Orthorhombic Rh2InP from first principles

The starting structure is a guess, made by putting other elements into another crystal's structure, and relaxing or resizing it with learned potentials.

Method
The geometry is from r2SCAN (our DFT code, 500 eV cutoff) under symmetry constraints. Single-point runs followed with the hybrid HISS (our DFT code). Values from PBEsol (our DFT code) and the machine-learned potential PET-OMAD-S follow a separate relaxation.

Computing times, on virtual CPUs of a shared Intel Xeon server
Method | k-points | One run
r2SCAN (our DFT code) | 11×7×6 | 3.2 min on 2 CPUs
r2SCAN (GPAW) | 11×7×6 | not given
PBEsol (our DFT code) | 11×7×6 | 3.1 min on 1 CPU
r2SCAN (our DFT code, second run) | 11×7×6 | 69 s on 2 CPUs
HSE06 (our DFT code) | 10×7×6 | 3.6 min on 8 CPUs
HISS (our DFT code) | 10×7×6 | 3.9 min on 8 CPUs
PET-OMAD-S | n/a | under 1 s on 1 CPU
PBEsol+DMFT (w2dynamics) | 10×6×6 | not given
One run is the wall time to compute the 8-atom cell from scratch, at fixed geometry with those k-points, plus any analysis of its bands, orbitals and charges, which differs between methods. DMFT's k-points and times are for primitive cells, which can have fewer atoms, and one run covers its bands and all the iterations of its loop.

The formation energy's elemental references include orthorhombic P. HISS tends to make a metal's bands too wide and its moments too large, so a GGA is often nearer to measurement. HISS is a doubly range-separated hybrid on PBE, with exact exchange only at middle range. The density of states is a broadened average over interpolated bands, and can be 20% or more from the value at the Fermi level itself.

Structure
The crystal is orthorhombic (Pmmn). Its primitive cell in extended XYZ format, in Å:
8
Lattice="3.553 0 0 0 5.6275 0 0 0 6.5402" pbc="T T T"
P 0 2.814 5.884
P 1.777 0 0.657
Rh 0 4.25 1.189
Rh 1.777 4.191 5.351
Rh 0 1.378 1.189
Rh 1.777 1.436 5.351
In 0 0 3.671
In 1.777 2.814 2.869

Properties
Property | r2SCAN | PBEsol | PET-OMAD-S | HISS
Formation energy (eV/atom) | −0.726 | −0.682 | −0.684 | n/a
Volume per atom (Å³) | 16.35 | 16.07 | 16.03 | n/a
Bulk modulus (GPa) | n/a | 163 | 153 | n/a
Density of states at E_F (states/eV per atom) | 0.28 | 0.29 | n/a | 0.22
Shear modulus (GPa) | n/a | 70 | 59 | n/a
Debye temperature from elasticity (K) | n/a | 366 | 337 | n/a
Highest phonon at Γ (cm⁻¹) | n/a | 427 | 409 | n/a

It has no band gap in r2SCAN. It has none in HSE06 or HISS either. Dynamical mean-field theory (PBEsol+DMFT in w2dynamics; U = 4.5 eV and J = 0.67 eV on Rh d; a static U of 2 eV on P p) describes the paramagnet at 600 K. Such results depend on U and J, and some true Mott insulators stay metals. The paramagnet is a Fermi liquid. It has a mass enhancement of 1.1 and no large unscreened d moment.

Stability
At 0 K, PBEsol finds no imaginary vibration at the zone centre.